Relaxed point defects in HfSe2S (P21/m)

Each is one defect in a periodic cell, named by the atoms that it adds and removes. Nearby atoms may have rearranged, and its site needn't be the most stable one. Unless it was free, the lattice is the bulk crystal's, which may come from another functional.

Na in place of one Hf atom (Hf11NaS12Se24, charge -3), relaxed in r2SCAN+rVV10:
48
Lattice="4.0303 0 9.2386 10.5045 0 -0.0275 0 11.0134 0" pbc="T T T"
Se 9.972 3.033 1.374
Se 1.899 9.826 1.36
Se 1.866 2.692 1.601
Se 4.745 2.842 1.587
Se 1.875 6.302 1.623
Se 7.145 6.353 1.581
Se 4.737 6.487 1.616
Se 10.004 6.546 1.637
Se 7.149 10.002 1.558
Se 10.011 10.16 1.62
Se 7.216 2.661 1.66
Se 4.669 10.179 1.678
Hf 11.189 4.507 3.221
Hf 5.959 4.57 3.245
Hf 5.953 8.281 3.239
Hf 11.229 8.348 3.221
Hf 5.95 0.918 3.298
Na 11.215 0.921 3.307
S 3.444 0.923 4.229
S 8.456 0.909 4.217
S 3.341 4.582 4.171
S 8.565 4.584 4.161
S 3.339 8.267 4.17
S 8.566 8.263 4.168
S 5.957 6.427 5.03
S 11.207 6.428 4.99
S 5.957 2.791 5.074
S 11.196 2.869 5.106
S 11.215 9.983 5.109
S 5.956 10.058 5.073
Hf 8.597 2.748 5.944
Hf 3.303 6.424 5.942
Hf 8.597 6.424 5.938
Hf 8.6 10.101 5.944
Hf 3.302 2.749 5.956
Hf 3.303 10.103 5.96
Se 4.545 0.901 7.612
Se 9.806 0.897 7.576
Se 12.657 0.947 7.638
Se 4.538 4.578 7.571
Se 7.403 4.627 7.64
Se 9.793 4.576 7.594
Se 12.658 4.649 7.624
Se 4.526 8.214 7.594
Se 9.779 8.216 7.621
Se 7.389 8.264 7.594
Se 12.646 8.271 7.614
Se 7.411 0.942 7.678

Na in place of one Hf atom (Hf11NaS12Se24, charge -1), loosely relaxed in r2SCAN+rVV10:
48
Lattice="4.0303 0 9.2386 10.5045 0 -0.0275 0 11.0134 0" pbc="T T T"
Se 1.846 3.153 1.401
Se 1.837 9.68 1.389
Se 10.025 3.122 1.457
Se 1.836 6.435 1.474
Se 7.124 6.437 1.544
Se 10.018 9.723 1.455
Se 4.751 2.738 1.623
Se 7.128 2.765 1.58
Se 4.743 6.415 1.613
Se 10.036 6.425 1.563
Se 4.731 10.093 1.637
Se 7.107 10.115 1.578
Na 11.212 0.92 3.104
Hf 5.96 4.587 3.249
Hf 5.959 8.266 3.25
Hf 5.952 0.924 3.309
Hf 11.211 4.509 3.394
Hf 11.222 8.337 3.398
S 3.422 0.92 4.179
S 8.479 0.918 4.156
S 3.332 4.596 4.157
S 8.571 4.601 4.171
S 3.337 8.25 4.166
S 8.576 8.254 4.163
S 5.963 6.426 5.035
S 5.957 2.797 5.064
S 11.204 2.783 5.085
S 11.208 6.424 5.062
S 5.956 10.06 5.061
S 11.211 10.068 5.084
Hf 3.314 2.742 5.939
Hf 8.582 2.732 5.934
Hf 3.316 10.109 5.943
Hf 8.585 10.116 5.928
Hf 3.323 6.418 5.956
Hf 8.583 6.432 5.971
Se 4.547 4.583 7.547
Se 4.55 0.909 7.604
Se 9.797 0.9 7.577
Se 12.657 0.938 7.626
Se 7.402 4.613 7.618
Se 9.795 4.564 7.587
Se 12.659 4.62 7.616
Se 4.533 8.229 7.562
Se 7.39 8.284 7.6
Se 9.783 8.257 7.615
Se 12.645 8.265 7.587
Se 7.398 0.932 7.668

Na in place of one Hf atom (Hf11NaS12Se24, charge +1), loosely relaxed in r2SCAN+rVV10:
48
Lattice="4.0303 0 9.2386 10.5045 0 -0.0275 0 11.0134 0" pbc="T T T"
Se 9.944 3.082 1.381
Se 1.867 9.493 1.35
Se 10.056 9.643 1.442
Se 1.774 3.105 1.474
Se 1.815 6.345 1.507
Se 10.007 6.38 1.545
Se 4.706 2.853 1.575
Se 7.093 6.452 1.558
Se 4.753 10.077 1.59
Se 7.134 10.168 1.624
Se 7.09 2.765 1.682
Se 4.715 6.472 1.656
Na 11.504 0.744 2.847
Hf 5.761 0.955 3.235
Hf 11.049 4.534 3.325
Hf 5.913 4.636 3.269
Hf 5.976 8.299 3.27
Hf 11.219 8.295 3.428
S 3.397 0.948 4.218
S 3.242 4.506 4.215
S 8.501 4.654 4.21
S 3.352 8.254 4.186
S 8.612 8.323 4.18
S 9.032 1.222 4.278
S 10.705 2.404 4.897
S 6.087 10.188 5.021
S 6.003 2.766 5.077
S 11.183 6.353 5.081
S 5.944 6.46 5.056
S 11.276 10.034 5.11
Hf 3.568 2.719 6.016
Hf 3.318 6.404 5.961
Hf 8.578 6.49 5.978
Hf 3.351 10.087 5.981
Hf 8.743 10.13 6.006
Hf 8.474 2.852 6.139
Se 12.65 0.946 7.495
Se 12.619 4.492 7.524
Se 4.581 8.234 7.533
Se 7.381 0.898 7.612
Se 12.693 8.218 7.631
Se 7.427 8.323 7.614
Se 4.517 4.66 7.661
Se 7.338 4.724 7.69
Se 9.759 4.675 7.667
Se 9.824 8.303 7.657
Se 4.543 0.873 7.769
Se 9.776 0.972 7.773

Na in place of one Hf atom (Hf11NaS12Se24, charge +3), loosely relaxed in r2SCAN+rVV10:
48
Lattice="4.0303 0 9.2386 10.5045 0 -0.0275 0 11.0134 0" pbc="T T T"
Se 1.746 9.36 1.087
Se 9.979 3.027 1.41
Se 1.758 3.258 1.386
Se 1.749 6.277 1.381
Se 7.036 6.423 1.51
Se 10.038 9.714 1.511
Se 7.057 10.125 1.539
Se 4.694 2.876 1.585
Se 4.69 10.108 1.636
Se 7.061 2.74 1.67
Se 9.956 6.337 1.652
Se 4.665 6.488 1.714
Na 11.576 0.756 2.809
Hf 5.737 0.961 3.254
Hf 5.911 4.641 3.275
Hf 5.966 8.305 3.264
Hf 11.031 4.516 3.398
Hf 11.204 8.214 3.43
S 3.382 0.979 4.203
S 3.201 4.507 4.225
S 8.493 4.653 4.224
S 3.321 8.261 4.161
S 8.605 8.305 4.199
S 9.029 1.217 4.26
S 10.712 2.362 4.882
S 6.12 10.195 5.021
S 5.999 2.771 5.086
S 11.198 6.346 5.126
S 5.952 6.475 5.076
S 11.274 9.989 5.102
Hf 3.57 2.746 6.04
Hf 3.331 6.395 5.962
Hf 8.587 6.467 6.013
Hf 3.333 10.128 5.953
Hf 8.743 10.164 6
Hf 8.478 2.847 6.136
Se 4.642 8.256 7.435
Se 12.636 0.973 7.484
Se 7.376 0.921 7.627
Se 12.695 4.53 7.633
Se 9.811 4.649 7.644
Se 4.591 4.671 7.597
Se 9.886 8.304 7.602
Se 12.805 8.275 7.734
Se 4.528 0.854 7.76
Se 9.774 0.965 7.769
Se 7.403 4.724 7.774
Se 7.522 8.355 7.757

Na in place of one Hf atom (Hf11NaS12Se24, charge -2, atomic moments summing to 0.7 μB), loosely relaxed in r2SCAN+rVV10:
48
Lattice="4.0303 0 9.2386 10.5045 0 -0.0275 0 11.0134 0" pbc="T T T"
Se 9.995 2.972 1.44
Se 1.87 9.865 1.39
Se 1.856 2.872 1.493
Se 10.012 9.986 1.537
Se 7.162 2.704 1.632
Se 4.763 2.795 1.614
Se 1.868 6.385 1.589
Se 7.139 6.382 1.578
Se 4.744 6.46 1.618
Se 10.013 6.465 1.618
Se 7.108 10.05 1.572
Se 4.706 10.145 1.676
Na 11.219 0.916 3.24
Hf 5.952 0.921 3.323
Hf 11.2 4.513 3.279
Hf 5.961 4.584 3.262
Hf 5.955 8.267 3.259
Hf 11.225 8.338 3.283
S 3.433 0.924 4.211
S 8.469 0.91 4.194
S 3.337 4.588 4.168
S 8.566 4.591 4.168
S 3.34 8.261 4.173
S 8.569 8.258 4.168
S 5.959 6.426 5.047
S 11.206 6.425 5.015
S 5.958 2.797 5.079
S 11.2 2.844 5.094
S 11.215 10.008 5.099
S 5.957 10.055 5.076
Hf 8.596 2.742 5.944
Hf 8.599 10.104 5.941
Hf 3.302 2.747 5.953
Hf 3.307 6.422 5.955
Hf 8.593 6.426 5.958
Hf 3.305 10.105 5.959
Se 4.546 0.901 7.608
Se 9.807 0.894 7.576
Se 12.655 0.947 7.637
Se 4.542 4.578 7.561
Se 7.407 4.624 7.644
Se 9.799 4.566 7.594
Se 12.659 4.641 7.634
Se 4.53 8.214 7.587
Se 9.785 8.226 7.621
Se 7.393 8.279 7.611
Se 12.646 8.275 7.614
Se 7.409 0.941 7.673

Na in place of one Hf atom (Hf11NaS12Se24, atomic moments summing to 0.7 μB), loosely relaxed in r2SCAN+rVV10:
48
Lattice="4.0303 0 9.2386 10.5045 0 -0.0275 0 11.0134 0" pbc="T T T"
Se 1.82 9.631 1.332
Se 1.838 3.182 1.356
Se 1.821 6.422 1.433
Se 10.047 3.089 1.478
Se 7.109 6.415 1.536
Se 10.03 9.743 1.468
Se 4.751 2.738 1.618
Se 7.122 2.746 1.568
Se 4.732 6.418 1.641
Se 10.026 6.418 1.592
Se 4.733 10.109 1.639
Se 7.103 10.099 1.556
Na 11.233 0.909 3.141
Hf 5.964 8.268 3.247
Hf 5.955 0.921 3.305
Hf 5.96 4.573 3.25
Hf 11.213 4.525 3.422
Hf 11.22 8.304 3.418
S 3.417 0.923 4.161
S 8.488 0.916 4.156
S 3.322 4.597 4.163
S 8.569 4.598 4.171
S 3.333 8.249 4.163
S 8.575 8.239 4.174
S 5.959 6.421 5.036
S 5.951 2.786 5.066
S 11.203 2.793 5.097
S 11.21 6.418 5.092
S 11.212 10.044 5.088
S 5.959 10.059 5.061
Hf 3.305 2.738 5.942
Hf 8.583 2.728 5.933
Hf 3.309 10.125 5.926
Hf 8.582 10.113 5.933
Hf 3.321 6.431 5.961
Hf 8.573 6.411 5.986
Se 4.555 4.577 7.525
Se 4.533 8.231 7.548
Se 4.546 0.899 7.604
Se 9.796 0.893 7.57
Se 12.653 0.937 7.629
Se 9.797 4.548 7.599
Se 9.783 8.238 7.605
Se 7.395 8.289 7.638
Se 12.651 8.286 7.609
Se 7.399 0.94 7.66
Se 7.409 4.603 7.661
Se 12.676 4.617 7.656

Na in place of one Hf atom (Hf11NaS12Se24, charge +2, atomic moments summing to 0.7 μB), loosely relaxed in r2SCAN+rVV10:
48
Lattice="4.0303 0 9.2386 10.5045 0 -0.0275 0 11.0134 0" pbc="T T T"
Se 1.812 9.398 1.233
Se 9.976 3.049 1.381
Se 1.766 3.198 1.41
Se 1.783 6.318 1.445
Se 7.061 6.424 1.52
Se 10.049 9.67 1.473
Se 4.714 2.838 1.557
Se 9.982 6.358 1.611
Se 4.723 10.097 1.608
Se 7.098 10.173 1.586
Se 7.086 2.737 1.67
Se 4.687 6.464 1.685
Na 11.563 0.741 2.824
Hf 5.75 0.956 3.237
Hf 5.977 8.295 3.249
Hf 5.911 4.619 3.263
Hf 11.039 4.538 3.373
Hf 11.219 8.26 3.447
S 3.397 0.964 4.198
S 9.033 1.222 4.249
S 3.224 4.504 4.231
S 8.498 4.655 4.211
S 3.344 8.259 4.171
S 8.61 8.311 4.185
S 10.718 2.385 4.872
S 5.948 6.458 5.048
S 6.106 10.191 5.006
S 6.007 2.759 5.077
S 11.193 6.348 5.113
S 11.28 10.022 5.094
Hf 3.578 2.712 6.027
Hf 3.33 6.422 5.965
Hf 8.578 6.477 6
Hf 3.353 10.116 5.957
Hf 8.746 10.15 5.996
Hf 8.483 2.849 6.124
Se 12.648 0.946 7.494
Se 4.615 8.26 7.469
Se 7.386 0.904 7.61
Se 12.663 4.491 7.578
Se 4.562 4.671 7.608
Se 9.854 8.313 7.616
Se 7.371 4.692 7.731
Se 9.788 4.657 7.653
Se 7.463 8.33 7.661
Se 12.742 8.253 7.679
Se 4.542 0.864 7.781
Se 9.781 0.991 7.76

Na in place of one Hf atom (Hf11NaS12Se24, atomic moments summing to 0.6 μB), loosely relaxed in HSE06:
48
Lattice="4.0303 0 9.2386 10.5045 0 -0.0275 0 11.0134 0" pbc="T T T"
Se 1.822 9.552 1.347
Se 1.827 3.251 1.36
Se 10.06 3.14 1.46
Se 1.817 6.426 1.466
Se 10.058 9.69 1.455
Se 4.762 2.76 1.649
Se 7.113 2.753 1.609
Se 4.743 6.43 1.645
Se 7.107 6.416 1.562
Se 10.036 6.421 1.617
Se 7.102 10.075 1.597
Se 4.752 10.097 1.654
Na 11.239 0.91 3.159
Hf 5.954 0.915 3.31
Hf 5.958 4.595 3.264
Hf 5.959 8.255 3.263
Hf 11.212 4.534 3.445
Hf 11.213 8.296 3.447
S 3.426 0.921 4.168
S 8.481 0.914 4.155
S 3.32 4.604 4.161
S 8.571 4.607 4.177
S 3.324 8.237 4.167
S 8.576 8.236 4.167
S 5.952 2.792 5.058
S 11.202 2.797 5.095
S 5.957 6.424 5.051
S 11.209 6.416 5.107
S 11.206 10.043 5.09
S 5.956 10.054 5.058
Hf 3.313 2.747 5.93
Hf 8.576 2.734 5.926
Hf 3.316 10.106 5.924
Hf 8.58 10.106 5.918
Hf 3.324 6.419 5.961
Hf 8.571 6.426 5.983
Se 4.548 4.58 7.52
Se 4.539 8.227 7.525
Se 4.532 0.901 7.585
Se 7.393 0.929 7.614
Se 9.78 0.892 7.556
Se 12.649 0.938 7.572
Se 7.406 4.601 7.624
Se 9.784 4.56 7.58
Se 12.675 4.613 7.627
Se 9.777 8.247 7.593
Se 7.399 8.29 7.616
Se 12.665 8.282 7.596

Na in place of one Hf atom (Hf11NaS12Se24, charge -1), relaxed in HSE06:
48
Lattice="4.0303 0 9.2386 10.5045 0 -0.0275 0 11.0134 0" pbc="T T T"
Se 1.842 3.227 1.408
Se 10.031 3.186 1.445
Se 1.851 9.615 1.407
Se 10.042 9.665 1.444
Se 1.833 6.431 1.498
Se 4.762 2.76 1.639
Se 7.125 2.762 1.61
Se 4.756 6.427 1.63
Se 7.122 6.426 1.583
Se 10.048 6.43 1.563
Se 4.755 10.093 1.64
Se 7.117 10.09 1.611
Na 11.214 0.919 3.083
Hf 5.952 0.921 3.307
Hf 5.959 4.587 3.258
Hf 5.956 8.268 3.259
Hf 11.211 4.521 3.409
Hf 11.214 8.324 3.413
S 3.432 0.919 4.182
S 8.469 0.919 4.171
S 3.334 4.602 4.165
S 8.573 4.604 4.168
S 3.335 8.246 4.168
S 8.573 8.249 4.168
S 5.959 6.427 5.037
S 5.955 2.795 5.063
S 11.205 2.787 5.081
S 11.208 6.423 5.076
S 5.953 10.061 5.062
S 11.206 10.065 5.079
Hf 3.316 2.744 5.935
Hf 8.583 2.743 5.929
Hf 3.316 10.104 5.937
Hf 8.583 10.109 5.927
Hf 3.321 6.423 5.96
Hf 8.583 6.426 5.966
Se 4.532 4.583 7.548
Se 4.535 0.904 7.593
Se 7.398 0.938 7.625
Se 9.783 0.904 7.559
Se 12.655 0.935 7.586
Se 7.398 4.612 7.594
Se 9.779 4.569 7.59
Se 12.657 4.613 7.588
Se 4.526 8.235 7.559
Se 9.773 8.248 7.601
Se 7.393 8.277 7.581
Se 12.651 8.274 7.573

Na in place of one Hf atom (Hf11NaS12Se24, charge -2, atomic moments summing to 0.7 μB), relaxed in HSE06:
48
Lattice="4.0303 0 9.2386 10.5045 0 -0.0275 0 11.0134 0" pbc="T T T"
Se 10.009 3.003 1.447
Se 1.872 9.83 1.421
Se 1.855 2.934 1.487
Se 10.025 9.932 1.518
Se 7.148 2.721 1.645
Se 4.766 2.798 1.638
Se 1.868 6.39 1.607
Se 7.137 6.387 1.61
Se 4.754 6.457 1.635
Se 10.021 6.458 1.615
Se 7.116 10.047 1.607
Se 4.732 10.13 1.68
Na 11.221 0.919 3.228
Hf 5.953 0.921 3.327
Hf 11.204 4.536 3.287
Hf 5.959 4.585 3.272
Hf 5.953 8.265 3.27
Hf 11.22 8.316 3.289
S 3.447 0.923 4.219
S 8.458 0.912 4.201
S 3.339 4.591 4.175
S 8.568 4.59 4.172
S 3.339 8.258 4.177
S 8.568 8.259 4.173
S 5.957 6.425 5.049
S 11.207 6.425 5.029
S 5.958 2.796 5.08
S 11.205 2.856 5.09
S 11.209 9.996 5.091
S 5.954 10.056 5.076
Hf 8.598 2.74 5.939
Hf 8.597 10.106 5.939
Hf 3.306 2.748 5.952
Hf 3.309 6.423 5.956
Hf 8.594 6.426 5.951
Hf 3.303 10.101 5.954
Se 4.53 0.897 7.6
Se 7.409 0.943 7.644
Se 9.795 0.895 7.571
Se 12.652 0.946 7.601
Se 4.529 4.574 7.567
Se 7.408 4.619 7.608
Se 9.785 4.568 7.583
Se 12.659 4.635 7.614
Se 4.521 8.223 7.585
Se 9.776 8.225 7.604
Se 7.398 8.282 7.59
Se 12.65 8.274 7.594

Na in place of one Hf atom (Hf11NaS12Se24, charge -3), relaxed in HSE06:
48
Lattice="4.0303 0 9.2386 10.5045 0 -0.0275 0 11.0134 0" pbc="T T T"
Se 9.978 3.043 1.392
Se 1.904 9.8 1.378
Se 1.86 2.737 1.601
Se 4.751 2.842 1.61
Se 1.875 6.306 1.637
Se 7.143 6.356 1.613
Se 4.751 6.491 1.632
Se 10.017 6.543 1.635
Se 7.144 10.003 1.587
Se 10.025 10.118 1.603
Se 7.193 2.684 1.67
Se 4.7 10.161 1.686
Hf 11.186 4.52 3.227
Hf 11.234 8.333 3.226
Hf 5.952 0.918 3.309
Na 11.215 0.919 3.296
Hf 5.955 4.573 3.261
Hf 5.957 8.278 3.26
S 3.455 0.924 4.23
S 8.448 0.909 4.22
S 3.343 4.583 4.176
S 8.562 4.587 4.164
S 3.343 8.265 4.174
S 8.567 8.262 4.171
S 5.956 6.425 5.037
S 11.206 6.427 5.001
S 5.956 2.79 5.077
S 11.197 2.875 5.103
S 11.211 9.976 5.104
S 5.954 10.06 5.077
Hf 8.602 2.748 5.937
Hf 3.303 6.423 5.942
Hf 8.599 6.425 5.935
Hf 8.601 10.1 5.94
Hf 3.303 2.75 5.952
Hf 3.3 10.103 5.954
Se 4.529 0.898 7.604
Se 7.412 0.943 7.646
Se 9.796 0.899 7.567
Se 12.654 0.946 7.607
Se 4.524 4.575 7.569
Se 7.405 4.622 7.607
Se 9.782 4.576 7.588
Se 12.657 4.642 7.603
Se 4.516 8.222 7.587
Se 9.772 8.218 7.61
Se 7.395 8.268 7.579
Se 12.648 8.272 7.591

Na in place of one Hf atom (Hf11NaS12Se24, charge +1), relaxed in HSE06:
48
Lattice="4.0303 0 9.2386 10.5045 0 -0.0275 0 11.0134 0" pbc="T T T"
Se 9.943 3.135 1.397
Se 1.87 9.411 1.365
Se 10.073 9.576 1.444
Se 1.76 3.175 1.482
Se 1.805 6.338 1.546
Se 4.711 2.851 1.605
Se 7.089 6.44 1.599
Se 10.016 6.379 1.577
Se 4.76 10.081 1.607
Se 7.079 2.753 1.701
Se 4.725 6.47 1.676
Se 7.126 10.169 1.66
Na 11.523 0.735 2.816
Hf 5.757 0.952 3.25
Hf 5.911 4.627 3.283
Hf 5.973 8.299 3.283
Hf 11.042 4.538 3.356
Hf 11.217 8.287 3.454
S 3.399 0.95 4.215
S 3.243 4.515 4.223
S 8.493 4.651 4.206
S 3.353 8.252 4.184
S 8.609 8.322 4.187
S 9.045 1.24 4.266
S 10.69 2.394 4.892
S 6.084 10.187 5.025
S 6.006 2.764 5.082
S 11.18 6.353 5.099
S 5.943 6.46 5.059
S 11.275 10.044 5.106
Hf 3.575 2.719 6.006
Hf 3.323 6.415 5.956
Hf 8.573 6.478 5.972
Hf 3.352 10.089 5.966
Hf 8.741 10.145 5.989
Hf 8.473 2.858 6.121
Se 12.662 0.953 7.475
Se 12.636 4.503 7.5
Se 4.569 8.238 7.524
Se 7.388 0.908 7.591
Se 4.52 4.655 7.64
Se 12.693 8.239 7.598
Se 7.429 8.342 7.571
Se 9.81 8.298 7.624
Se 4.538 0.859 7.744
Se 9.769 0.979 7.741
Se 7.349 4.729 7.679
Se 9.753 4.661 7.654

Na in place of one Hf atom (Hf11NaS12Se24, charge +3), loosely relaxed in HSE06:
48
Lattice="4.0303 0 9.2386 10.5045 0 -0.0275 0 11.0134 0" pbc="T T T"
Se 1.653 9.28 0.863
Se 10.011 3.056 1.426
Se 1.771 3.405 1.43
Se 1.766 6.096 1.418
Se 10.036 9.705 1.489
Se 4.74 2.871 1.589
Se 7.053 6.399 1.581
Se 7.016 10.153 1.588
Se 7.09 2.742 1.729
Se 9.986 6.287 1.711
Se 4.691 6.477 1.718
Se 4.667 10.099 1.67
Na 11.608 0.772 2.748
Hf 5.74 0.959 3.258
Hf 5.91 4.626 3.292
Hf 5.947 8.299 3.263
Hf 11.202 8.2 3.416
Hf 11.002 4.494 3.475
S 3.379 1.012 4.194
S 3.222 4.512 4.243
S 8.491 4.641 4.241
S 3.313 8.273 4.159
S 8.607 8.309 4.202
S 9.018 1.212 4.268
S 10.693 2.309 4.888
S 6.088 10.186 5.025
S 6.005 2.768 5.097
S 11.203 6.378 5.136
S 5.939 6.485 5.089
S 11.28 9.983 5.068
Hf 3.359 10.175 5.927
Hf 3.589 2.75 6.039
Hf 3.337 6.376 5.953
Hf 8.589 6.458 6.012
Hf 8.739 10.161 6
Hf 8.477 2.838 6.14
Se 12.635 1 7.448
Se 4.658 8.291 7.476
Se 7.368 0.923 7.605
Se 12.675 4.561 7.565
Se 4.568 4.67 7.62
Se 9.888 8.296 7.583
Se 9.789 4.633 7.655
Se 7.386 4.736 7.708
Se 7.539 8.377 7.722
Se 4.51 0.853 7.751
Se 9.756 0.953 7.762
Se 12.857 8.374 7.754

Na in place of one Hf atom (Hf11NaS12Se24, charge +2, atomic moments summing to 0.6 μB), relaxed in HSE06:
48
Lattice="4.0303 0 9.2386 10.5045 0 -0.0275 0 11.0134 0" pbc="T T T"
Se 1.827 9.314 1.282
Se 9.984 3.071 1.393
Se 1.752 3.25 1.424
Se 10.081 9.608 1.442
Se 1.778 6.317 1.484
Se 4.72 2.843 1.589
Se 7.06 6.427 1.558
Se 9.99 6.354 1.639
Se 4.746 10.089 1.612
Se 7.103 10.163 1.627
Se 7.074 2.746 1.694
Se 4.699 6.47 1.694
Na 11.583 0.723 2.827
Hf 5.755 0.948 3.247
Hf 5.909 4.629 3.276
Hf 5.971 8.292 3.268
Hf 11.034 4.556 3.399
Hf 11.205 8.26 3.475
S 3.403 0.964 4.205
S 9.048 1.241 4.239
S 3.214 4.513 4.228
S 8.495 4.657 4.213
S 3.336 8.249 4.177
S 8.607 8.313 4.176
S 10.698 2.383 4.866
S 6.096 10.184 5.011
S 6.009 2.763 5.074
S 11.191 6.355 5.129
S 5.945 6.459 5.056
S 11.275 10.033 5.095
Hf 3.581 2.729 6.014
Hf 3.332 6.418 5.962
Hf 8.575 6.489 5.988
Hf 3.355 10.102 5.951
Hf 8.739 10.143 5.979
Hf 8.481 2.851 6.11
Se 12.663 0.959 7.464
Se 4.598 8.249 7.474
Se 7.391 0.907 7.581
Se 12.68 4.504 7.569
Se 4.566 4.665 7.601
Se 9.782 4.653 7.624
Se 9.832 8.308 7.605
Se 12.729 8.26 7.636
Se 7.452 8.35 7.614
Se 4.542 0.859 7.739
Se 9.775 0.974 7.721
Se 7.381 4.714 7.705
